Relaxed structures from a DFT study of diethyl sulfide adsorbed on amorphous HfO2 with 6.7 OH per nm²

They can include metastable forms and reference structures, such as a clean host or a free molecule. Learned potentials proposed many of the starting structures, and made any amorphous part.

A slab (C4H24Hf28O63S), relaxed in r2SCAN+rVV10 with the first 49 atoms held:
120
Lattice="11.0452 0 0 -0.3012 10.8186 0 0 0 32.5" pbc="T T F"
H 3.936 6.808 6
O 4.146 7.474 6.655
H 0.503 1.544 7.021
H 2.618 3.776 7.006
O 1.034 0.885 7.479
O 1.971 3.436 7.627
H 6.892 8.544 7.691
O 1.544 9.102 7.87
O 9.528 8.735 8.066
Hf 3.057 7.979 8.209
H 4.377 10.627 8.22
O 2.018 6.307 8.3
O 4.565 9.685 8.312
O 6.901 8.256 8.61
Hf -0.088 9.996 8.558
O 10.165 4.413 8.75
Hf 2.333 1.742 8.914
O 4.261 1.958 8.916
Hf 1.026 4.792 8.981
H 6.879 6.044 8.958
O 9.872 0.572 9.287
O 6.962 5.309 9.578
O 7.57 2.533 9.751
Hf 8.725 8.243 9.782
O 1.72 0.124 9.932
Hf 5.617 9.168 10.042
O 1.548 3.061 10.13
Hf 8.717 4.309 10.109
O 3.958 7.954 10.117
Hf 5.618 2.347 10.356
O 9.403 6.454 10.39
O 10.53 9.066 10.431
O 5.564 0.263 10.567
Hf 8.797 1.012 10.78
O 7.66 9.826 10.836
O 0.983 5.385 10.872
O 5.046 4.194 10.951
O 6.887 7.56 10.973
O 9.74 2.813 11.216
Hf 6.206 5.764 11.69
O 1.466 8.172 11.661
Hf 0.732 10.249 11.7
Hf -0.152 6.857 11.828
Hf 0.517 3.438 11.92
O 7.726 4.499 11.956
O 4.279 2.08 12.061
O 6.846 1.814 12.203
Hf 3.387 7.977 12.179
O 5.192 9.052 12.168
O 9.958 0.162 12.254
O 0.983 1.476 12.34
O 4.175 6.112 12.332
O 2.793 10.162 12.54
Hf 5.172 0.3 12.64
O 10.292 5.04 12.585
Hf 4.025 4.002 12.76
O 9.4 8.088 12.796
Hf 7.375 8.714 12.761
O 2.09 3.87 13.162
O 6.728 6.89 13.471
O 6.683 10.464 13.532
Hf 7.473 3.113 13.614
O 5.766 4.229 13.616
O 0.447 9.897 13.723
O 0.391 6.864 13.917
Hf 10.776 1.06 13.977
O -0.078 3.158 14.206
O 3.015 8.109 14.248
O 8.853 1.72 14.263
O 4.376 0.205 14.503
Hf 10.226 5.151 14.567
Hf 10.153 8.581 14.747
Hf 2.237 10.081 14.745
O 8.279 4.693 14.799
H 5.797 4.846 14.933
O 7.943 8.754 14.859
O 3.201 5.195 15.022
O 1.541 1.228 15.085
O 6.558 1.868 15.129
Hf 7.926 0.141 15.224
Hf 1.857 3.322 15.161
O 3.881 2.852 15.333
Hf 7.414 6.685 15.374
Hf 1.93 6.798 15.379
O 9.648 10.502 15.375
O 9.456 6.823 15.628
O 0.74 5.043 15.819
O 5.884 5.288 15.852
O 0.979 8.608 15.866
Hf 4.917 1.297 16.095
H 9.093 3.403 16.597
O 6.076 10.544 16.602
O 3.086 10.651 16.695
Hf 4.185 4.649 16.803
H 5.967 9.599 16.821
H 10.563 2.451 16.874
O 6.619 7.618 16.963
O 2.955 6.445 17.173
O 2.337 3.578 17.258
C 9.66 2.848 17.35
H 2.487 10.674 17.446
H 6.049 7.094 17.546
O 5.061 2.785 17.62
H 1.68 4.164 17.65
H 10.611 0.173 17.716
S 8.597 1.432 17.727
H 8.452 9.288 17.835
H 3.176 6.902 17.988
H 10.546 4.6 18.213
H 5.717 2.808 18.32
C 9.808 0.278 18.45
C 9.991 3.72 18.548
O 4.902 5.522 18.493
C 8.853 9.757 18.736
H 9.08 4.066 19.039
H 5.555 5.131 19.074
H 9.593 9.075 19.16
H 10.597 3.188 19.283
H 10.2 0.73 19.362
H 8.03 9.854 19.446

A slab (C4H24Hf28O63S), relaxed in r2SCAN+rVV10 with the first 49 atoms held:
120
Lattice="11.0452 0 0 -0.3012 10.8186 0 0 0 32.5" pbc="T T F"
H 3.936 6.808 6
O 4.146 7.474 6.655
H 0.503 1.544 7.021
H 2.618 3.776 7.006
O 1.034 0.885 7.479
O 1.971 3.436 7.627
H 6.892 8.544 7.691
O 1.544 9.102 7.87
O 9.528 8.735 8.066
Hf 3.057 7.979 8.209
H 4.377 10.627 8.22
O 2.018 6.307 8.3
O 4.565 9.685 8.312
O 6.901 8.256 8.61
Hf -0.088 9.996 8.558
O 10.165 4.413 8.75
Hf 2.333 1.742 8.914
O 4.261 1.958 8.916
Hf 1.026 4.792 8.981
H 6.879 6.044 8.958
O 9.872 0.572 9.287
O 6.962 5.309 9.578
O 7.57 2.533 9.751
Hf 8.725 8.243 9.782
O 1.72 0.124 9.932
Hf 5.617 9.168 10.042
O 1.548 3.061 10.13
Hf 8.717 4.309 10.109
O 3.958 7.954 10.117
Hf 5.618 2.347 10.356
O 9.403 6.454 10.39
O 10.53 9.066 10.431
O 5.564 0.263 10.567
Hf 8.797 1.012 10.78
O 7.66 9.826 10.836
O 0.983 5.385 10.872
O 5.046 4.194 10.951
O 6.887 7.56 10.973
O 9.74 2.813 11.216
Hf 6.206 5.764 11.69
O 1.466 8.172 11.661
Hf 0.732 10.249 11.7
Hf -0.152 6.857 11.828
Hf 0.517 3.438 11.92
O 7.726 4.499 11.956
O 4.279 2.08 12.061
O 6.846 1.814 12.203
Hf 3.387 7.977 12.179
O 5.192 9.052 12.168
O 9.965 0.16 12.256
O 0.984 1.479 12.34
O 4.174 6.114 12.33
Hf 5.152 0.3 12.637
O 10.296 5.038 12.593
O 2.799 10.179 12.551
Hf 7.384 8.699 12.744
Hf 4.027 4.001 12.773
O 9.408 8.091 12.792
O 2.087 3.877 13.159
O 6.739 6.886 13.468
O 6.69 10.458 13.491
Hf 7.484 3.127 13.604
O 5.777 4.248 13.61
O 0.456 9.904 13.728
O 0.392 6.868 13.919
Hf 10.791 1.062 13.985
O 8.861 1.72 14.244
O -0.073 3.155 14.227
O 3.017 8.112 14.243
O 4.435 0.158 14.533
Hf 10.228 5.153 14.578
Hf 10.164 8.595 14.75
O 8.287 4.694 14.81
O 7.943 8.765 14.837
Hf 2.255 10.092 14.762
H 5.8 4.883 14.917
O 3.2 5.2 15.013
Hf 7.915 0.132 15.142
O 1.565 1.224 15.075
O 6.568 1.87 15.089
Hf 1.862 3.328 15.159
O 3.891 2.851 15.269
Hf 7.421 6.707 15.379
Hf 1.934 6.802 15.374
O 9.633 10.515 15.387
O 9.463 6.84 15.625
O 0.742 5.042 15.829
O 5.881 5.33 15.835
O 0.99 8.62 15.862
Hf 4.932 1.349 16.094
O 3.119 10.699 16.711
O 6.245 10.708 16.711
Hf 4.2 4.677 16.802
H 8.279 2.21 16.953
O 6.636 7.664 16.958
H 6.141 9.78 16.995
H 9.842 2.973 17.175
O 2.376 3.57 17.244
O 2.96 6.471 17.16
H 9.723 1.231 17.374
H 8.446 4.77 17.372
C 9.197 2.173 17.548
H 6.045 7.16 17.539
H 2.525 10.746 17.465
O 5.137 2.854 17.569
H 1.716 4.141 17.655
H 3.151 6.908 17.993
H 5.905 3.012 18.154
H 10.242 6.272 18.224
C 8.48 5.063 18.426
O 4.884 5.542 18.497
H 7.783 5.894 18.554
H 10.579 4.625 18.751
C 9.881 5.458 18.856
C 8.885 2.335 19.023
H 5.435 5.053 19.114
H 8.366 1.455 19.409
S 7.754 3.712 19.398
H 9.797 2.458 19.61
H 9.893 5.78 19.898

A slab (C4H24Hf28O63S), relaxed in r2SCAN+rVV10 with the first 49 atoms held:
120
Lattice="11.0452 0 0 -0.3012 10.8186 0 0 0 32.5" pbc="T T F"
H 3.936 6.808 6
O 4.146 7.474 6.655
H 0.503 1.544 7.021
H 2.618 3.776 7.006
O 1.034 0.885 7.479
O 1.971 3.436 7.627
H 6.892 8.544 7.691
O 1.544 9.102 7.87
O 9.528 8.735 8.066
Hf 3.057 7.979 8.209
H 4.377 10.627 8.22
O 2.018 6.307 8.3
O 4.565 9.685 8.312
O 6.901 8.256 8.61
Hf -0.088 9.996 8.558
O 10.165 4.413 8.75
Hf 2.333 1.742 8.914
O 4.261 1.958 8.916
Hf 1.026 4.792 8.981
H 6.879 6.044 8.958
O 9.872 0.572 9.287
O 6.962 5.309 9.578
O 7.57 2.533 9.751
Hf 8.725 8.243 9.782
O 1.72 0.124 9.932
Hf 5.617 9.168 10.042
O 1.548 3.061 10.13
Hf 8.717 4.309 10.109
O 3.958 7.954 10.117
Hf 5.618 2.347 10.356
O 9.403 6.454 10.39
O 10.53 9.066 10.431
O 5.564 0.263 10.567
Hf 8.797 1.012 10.78
O 7.66 9.826 10.836
O 0.983 5.385 10.872
O 5.046 4.194 10.951
O 6.887 7.56 10.973
O 9.74 2.813 11.216
Hf 6.206 5.764 11.69
O 1.466 8.172 11.661
Hf 0.732 10.249 11.7
Hf -0.152 6.857 11.828
Hf 0.517 3.438 11.92
O 7.726 4.499 11.956
O 4.279 2.08 12.061
O 6.846 1.814 12.203
Hf 3.387 7.977 12.179
O 5.192 9.052 12.168
O 9.982 0.154 12.242
O 0.992 1.477 12.338
O 4.174 6.113 12.329
Hf 5.163 0.301 12.635
O 10.287 5.042 12.583
O 2.803 10.17 12.553
Hf 4.024 4.003 12.762
O 9.4 8.088 12.792
Hf 7.375 8.703 12.759
O 2.091 3.872 13.168
O 6.733 6.884 13.473
O 6.679 10.458 13.53
Hf 7.481 3.127 13.604
O 5.767 4.24 13.611
O 0.455 9.896 13.726
O 0.389 6.867 13.916
Hf 10.794 1.062 13.978
O 8.852 1.701 14.171
O -0.072 3.156 14.186
O 3.015 8.106 14.245
O 4.415 0.194 14.522
Hf 10.223 5.144 14.566
Hf 10.153 8.582 14.741
O 8.286 4.681 14.822
Hf 2.252 10.086 14.75
H 5.795 4.852 14.934
O 7.943 8.757 14.85
O 3.194 5.204 15.023
O 1.585 1.216 15.063
O 6.581 1.891 15.128
Hf 7.933 0.165 15.174
Hf 1.848 3.313 15.169
O 3.891 2.864 15.328
Hf 7.419 6.688 15.383
Hf 1.923 6.803 15.375
O 9.64 10.505 15.372
O 9.46 6.825 15.621
O 0.732 5.044 15.817
O 5.88 5.292 15.854
O 0.984 8.617 15.867
Hf 4.936 1.324 16.092
O 3.146 10.634 16.701
O 6.224 10.689 16.709
Hf 4.169 4.668 16.801
O 6.652 7.614 16.982
H 6.118 9.756 16.974
S 9.801 1.986 17.16
O 2.943 6.454 17.179
O 2.325 3.607 17.255
H 9.865 4.327 17.541
H 2.601 10.58 17.49
O 4.988 2.786 17.637
H 7.437 3.761 17.636
H 1.645 4.198 17.599
H 6.053 7.104 17.55
H 10.083 10.676 17.863
H 1.449 1.209 18.043
H 3.166 6.919 17.988
C 9.51 3.49 18.147
C 10.41 0.807 18.4
H 5.431 2.801 18.486
C 8.056 3.69 18.532
O 4.907 5.529 18.491
C 0.769 1.103 18.889
H 10.163 3.437 19.021
H 5.654 5.176 18.976
H 7.7 2.854 19.141
H 7.947 4.614 19.109
H 9.686 0.752 19.217
H 1.115 0.296 19.542
H 0.823 2.033 19.459

A slab (C4H24Hf28O63S), relaxed in r2SCAN+rVV10 with the first 49 atoms held:
120
Lattice="11.0452 0 0 -0.3012 10.8186 0 0 0 32.5" pbc="T T F"
H 3.936 6.808 6
O 4.146 7.474 6.655
H 0.503 1.544 7.021
H 2.618 3.776 7.006
O 1.034 0.885 7.479
O 1.971 3.436 7.627
H 6.892 8.544 7.691
O 1.544 9.102 7.87
O 9.528 8.735 8.066
Hf 3.057 7.979 8.209
H 4.377 10.627 8.22
O 2.018 6.307 8.3
O 4.565 9.685 8.312
O 6.901 8.256 8.61
Hf -0.088 9.996 8.558
O 10.165 4.413 8.75
Hf 2.333 1.742 8.914
O 4.261 1.958 8.916
Hf 1.026 4.792 8.981
H 6.879 6.044 8.958
O 9.872 0.572 9.287
O 6.962 5.309 9.578
O 7.57 2.533 9.751
Hf 8.725 8.243 9.782
O 1.72 0.124 9.932
Hf 5.617 9.168 10.042
O 1.548 3.061 10.13
Hf 8.717 4.309 10.109
O 3.958 7.954 10.117
Hf 5.618 2.347 10.356
O 9.403 6.454 10.39
O 10.53 9.066 10.431
O 5.564 0.263 10.567
Hf 8.797 1.012 10.78
O 7.66 9.826 10.836
O 0.983 5.385 10.872
O 5.046 4.194 10.951
O 6.887 7.56 10.973
O 9.74 2.813 11.216
Hf 6.206 5.764 11.69
O 1.466 8.172 11.661
Hf 0.732 10.249 11.7
Hf -0.152 6.857 11.828
Hf 0.517 3.438 11.92
O 7.726 4.499 11.956
O 4.279 2.08 12.061
O 6.846 1.814 12.203
Hf 3.387 7.977 12.179
O 5.192 9.052 12.168
O 9.957 0.163 12.255
O 0.982 1.476 12.34
O 4.174 6.112 12.331
O 2.792 10.164 12.541
Hf 5.174 0.302 12.641
O 10.291 5.039 12.584
Hf 4.024 4.002 12.761
O 9.4 8.087 12.794
Hf 7.375 8.712 12.76
O 2.089 3.871 13.162
O 6.728 6.889 13.472
O 6.686 10.464 13.533
Hf 7.473 3.115 13.613
O 5.766 4.233 13.616
O 0.445 9.896 13.723
O 0.392 6.863 13.916
Hf 10.776 1.06 13.978
O -0.079 3.158 14.207
O 3.015 8.108 14.247
O 8.853 1.723 14.268
O 4.386 0.186 14.508
Hf 10.228 5.151 14.566
Hf 10.152 8.579 14.744
Hf 2.237 10.08 14.746
O 8.28 4.694 14.798
H 5.798 4.854 14.929
O 7.943 8.753 14.856
O 3.202 5.192 15.021
O 1.538 1.225 15.085
O 6.548 1.864 15.112
Hf 7.927 0.142 15.221
Hf 1.856 3.321 15.16
O 3.876 2.845 15.321
Hf 7.417 6.691 15.377
Hf 1.932 6.797 15.378
O 9.644 10.501 15.375
O 9.459 6.821 15.625
O 0.742 5.041 15.82
O 5.885 5.294 15.85
O 0.979 8.608 15.863
Hf 4.914 1.3 16.092
H 9.155 3.497 16.571
O 6.102 10.559 16.628
O 3.08 10.662 16.699
Hf 4.19 4.65 16.8
H 5.994 9.612 16.843
H 10.57 2.514 16.976
O 6.633 7.622 16.971
O 2.959 6.448 17.169
O 2.349 3.567 17.259
C 9.648 2.947 17.376
H 2.471 10.701 17.441
H 10.665 10.746 17.455
O 5.092 2.797 17.609
H 6.066 7.098 17.559
S 8.482 1.602 17.684
H 1.695 4.15 17.661
H 3.177 6.899 17.987
H 5.885 2.835 18.153
H 10.536 4.683 18.267
C 10.855 0.281 18.48
O 4.896 5.522 18.494
H 0.405 1.188 18.6
C 9.913 3.839 18.574
C 9.396 0.515 18.833
H 8.524 10.402 18.802
H 8.98 4.241 18.973
H 5.494 5.086 19.102
H -0.083 10.343 19.155
H 10.426 3.303 19.374
H 9.288 0.931 19.836

A slab (C4H24Hf28O63S), relaxed in r2SCAN+rVV10 with the first 49 atoms held:
120
Lattice="11.0452 0 0 -0.3012 10.8186 0 0 0 32.5" pbc="T T F"
H 3.936 6.808 6
O 4.146 7.474 6.655
H 0.503 1.544 7.021
H 2.618 3.776 7.006
O 1.034 0.885 7.479
O 1.971 3.436 7.627
H 6.892 8.544 7.691
O 1.544 9.102 7.87
O 9.528 8.735 8.066
Hf 3.057 7.979 8.209
H 4.377 10.627 8.22
O 2.018 6.307 8.3
O 4.565 9.685 8.312
O 6.901 8.256 8.61
Hf -0.088 9.996 8.558
O 10.165 4.413 8.75
Hf 2.333 1.742 8.914
O 4.261 1.958 8.916
Hf 1.026 4.792 8.981
H 6.879 6.044 8.958
O 9.872 0.572 9.287
O 6.962 5.309 9.578
O 7.57 2.533 9.751
Hf 8.725 8.243 9.782
O 1.72 0.124 9.932
Hf 5.617 9.168 10.042
O 1.548 3.061 10.13
Hf 8.717 4.309 10.109
O 3.958 7.954 10.117
Hf 5.618 2.347 10.356
O 9.403 6.454 10.39
O 10.53 9.066 10.431
O 5.564 0.263 10.567
Hf 8.797 1.012 10.78
O 7.66 9.826 10.836
O 0.983 5.385 10.872
O 5.046 4.194 10.951
O 6.887 7.56 10.973
O 9.74 2.813 11.216
Hf 6.206 5.764 11.69
O 1.466 8.172 11.661
Hf 0.732 10.249 11.7
Hf -0.152 6.857 11.828
Hf 0.517 3.438 11.92
O 7.726 4.499 11.956
O 4.279 2.08 12.061
O 6.846 1.814 12.203
Hf 3.387 7.977 12.179
O 5.192 9.052 12.168
O 9.957 0.166 12.262
O 0.984 1.48 12.34
O 4.176 6.115 12.333
O 2.793 10.181 12.547
Hf 5.152 0.299 12.634
O 10.294 5.041 12.595
Hf 7.386 8.697 12.744
Hf 4.033 3.993 12.788
O 9.409 8.095 12.792
O 2.085 3.903 13.155
O 6.744 6.886 13.469
O 6.695 10.461 13.481
Hf 7.49 3.131 13.595
O 5.793 4.261 13.602
O 0.449 9.909 13.729
O 0.392 6.875 13.92
Hf 10.787 1.064 13.987
O -0.07 3.157 14.218
O 3.014 8.116 14.242
O 8.862 1.73 14.267
O 4.442 0.129 14.53
Hf 10.232 5.157 14.58
O 8.295 4.687 14.821
Hf 10.159 8.601 14.754
O 7.944 8.77 14.836
Hf 2.25 10.088 14.761
H 5.819 4.867 14.914
O 3.214 5.224 15.021
Hf 7.907 0.133 15.137
O 1.561 1.228 15.075
O 6.562 1.874 15.076
Hf 1.863 3.328 15.144
O 3.893 2.852 15.173
Hf 7.426 6.703 15.382
Hf 1.929 6.807 15.377
O 9.626 10.526 15.401
O 9.466 6.842 15.621
O 0.756 5.044 15.819
O 5.9 5.31 15.836
O 0.994 8.63 15.861
Hf 4.912 1.368 16.057
O 3.106 10.723 16.706
O 6.232 10.717 16.703
H 8.338 3.052 16.799
Hf 4.204 4.713 16.801
H 10.644 1.976 17.044
O 6.642 7.652 16.955
H 6.116 9.787 16.978
O 2.409 3.552 17.218
O 2.935 6.467 17.184
H 2.496 10.81 17.443
O 5.089 2.861 17.545
H 6.07 7.142 17.552
H 8.289 1.538 17.71
C 8.679 2.562 17.714
H 10.556 3.615 17.733
H 1.739 4.091 17.653
C 10.192 2.591 17.829
H 3.143 6.941 17.993
H 5.862 2.988 18.134
O 4.939 5.598 18.461
H 10.537 2.192 18.784
H 5.663 5.18 18.937
S 7.839 3.449 19.062
H 7.093 0.523 19.279
C 6.917 1.063 20.21
H 5.889 1.428 20.197
C 7.895 2.21 20.392
H 8.925 1.856 20.473
H 7.017 0.348 21.031
H 7.68 2.773 21.302

A slab (H14Hf28O63), relaxed in r2SCAN+rVV10 with the first 49 atoms held:
105
Lattice="11.0452 0 0 -0.3012 10.8186 0 0 0 32.5" pbc="T T F"
H 3.936 6.808 6
O 4.146 7.474 6.655
H 0.503 1.544 7.021
H 2.618 3.776 7.006
O 1.034 0.885 7.479
O 1.971 3.436 7.627
H 6.892 8.544 7.691
O 1.544 9.102 7.87
O 9.528 8.735 8.066
Hf 3.057 7.979 8.209
H 4.377 10.627 8.22
O 2.018 6.307 8.3
O 4.565 9.685 8.312
O 6.901 8.256 8.61
Hf -0.088 9.996 8.558
O 10.165 4.413 8.75
Hf 2.333 1.742 8.914
O 4.261 1.958 8.916
Hf 1.026 4.792 8.981
H 6.879 6.044 8.958
O 9.872 0.572 9.287
O 6.962 5.309 9.578
O 7.57 2.533 9.751
Hf 8.725 8.243 9.782
O 1.72 0.124 9.932
Hf 5.617 9.168 10.042
O 1.548 3.061 10.13
Hf 8.717 4.309 10.109
O 3.958 7.954 10.117
Hf 5.618 2.347 10.356
O 9.403 6.454 10.39
O 10.53 9.066 10.431
O 5.564 0.263 10.567
Hf 8.797 1.012 10.78
O 7.66 9.826 10.836
O 0.983 5.385 10.872
O 5.046 4.194 10.951
O 6.887 7.56 10.973
O 9.74 2.813 11.216
Hf 6.206 5.764 11.69
O 1.466 8.172 11.661
Hf 0.732 10.249 11.7
Hf -0.152 6.857 11.828
Hf 0.517 3.438 11.92
O 7.726 4.499 11.956
O 4.279 2.08 12.061
O 6.846 1.814 12.203
Hf 3.387 7.977 12.179
O 5.192 9.052 12.168
O 9.957 0.164 12.262
O 0.98 1.478 12.339
O 4.173 6.113 12.328
Hf 5.154 0.3 12.634
O 10.298 5.037 12.596
O 2.797 10.178 12.55
Hf 7.384 8.697 12.744
Hf 4.026 4.005 12.765
O 9.407 8.091 12.79
O 2.089 3.87 13.16
O 6.734 6.885 13.467
O 6.69 10.459 13.488
Hf 7.481 3.126 13.61
O 5.773 4.243 13.607
O 0.45 9.903 13.728
O 0.391 6.871 13.918
Hf 10.79 1.063 13.99
O -0.07 3.154 14.231
O 3.019 8.108 14.241
O 8.861 1.725 14.26
O 4.432 0.151 14.532
Hf 10.225 5.152 14.581
O 8.282 4.697 14.805
Hf 10.157 8.594 14.752
O 7.942 8.764 14.834
Hf 2.248 10.085 14.76
H 5.797 4.867 14.921
O 3.2 5.198 15.013
Hf 7.914 0.129 15.14
O 1.575 1.224 15.068
O 6.564 1.865 15.092
Hf 1.864 3.329 15.162
O 3.905 2.859 15.302
Hf 7.419 6.694 15.376
Hf 1.93 6.802 15.375
O 9.63 10.52 15.393
O 9.459 6.838 15.619
O 0.747 5.049 15.821
O 5.88 5.309 15.84
O 0.994 8.62 15.86
Hf 4.931 1.324 16.087
O 3.116 10.676 16.709
O 6.247 10.7 16.71
Hf 4.19 4.67 16.8
O 6.635 7.648 16.951
H 6.153 9.772 16.997
O 2.351 3.587 17.248
O 2.961 6.454 17.169
H 6.04 7.147 17.529
H 2.512 10.731 17.455
O 5.046 2.802 17.612
H 1.68 4.163 17.633
H 3.172 6.92 17.982
H 5.397 2.809 18.503
O 4.922 5.529 18.484
H 5.694 5.212 18.955
